Relaxed structures from a DFT study of the stacking fault on (1 1 0) with displacement vector 1/4[1 -1 1] in C11b MoSi2

They can include metastable forms and reference structures, such as a clean host or a free molecule. Learned potentials proposed many of the starting structures, and made any amorphous part.

The faulted cell (MoSi2), relaxed in r2SCAN:
{"group": "P-1", "cell": {"a": 4.517, "b": 4.517, "c": 40.596, "alpha": 90.0, "beta": 90.0, "gamma": 60.16}, "sites": [["Mo", "1a", 0, 0, 0], ["Mo", "1g", 0, 0.5, 0.5], ["Mo", "2i", 0, 0.9996, 0.7772], ["Mo", "2i", 0, 0.5003, 0.2772], ["Mo", "2i", 0.0001, 0.0003, 0.1117], ["Mo", "2i", 0.0002, 0.4996, 0.6117], ["Mo", "2i", 0.4998, 0.0003, 0.4442], ["Mo", "2i", 0.4999, 0.0004, 0.3325], ["Mo", "2i", 0.4999, 0.4996, 0.8325], ["Mo", "2i", 0.5, 0.4998, 0.9442], ["Si", "2i", 0.1643, 0.6648, 0.4442], ["Si", "2i", 0.1645, 0.1643, 0.9442], ["Si", "2i", 0.1646, 0.1647, 0.0558], ["Si", "2i", 0.1647, 0.6641, 0.5558], ["Si", "2i", 0.1651, 0.1635, 0.8327], ["Si", "2i", 0.1652, 0.6642, 0.3327], ["Si", "2i", 0.1652, 0.6635, 0.6673], ["Si", "2i", 0.1653, 0.1642, 0.1673], ["Si", "2i", 0.3348, 0.8286, 0.7227], ["Si", "2i", 0.3348, 0.3293, 0.2227], ["Si", "2i", 0.3348, 0.3285, 0.7773], ["Si", "2i", 0.3349, 0.8293, 0.2773], ["Si", "2i", 0.3354, 0.3354, 0], ["Si", "2i", 0.3354, 0.8354, 0.5], ["Si", "2i", 0.3355, 0.3354, 0.8885], ["Si", "2i", 0.3356, 0.836, 0.3885], ["Si", "2i", 0.3358, 0.3359, 0.1115], ["Si", "2i", 0.3358, 0.8353, 0.6115]]}
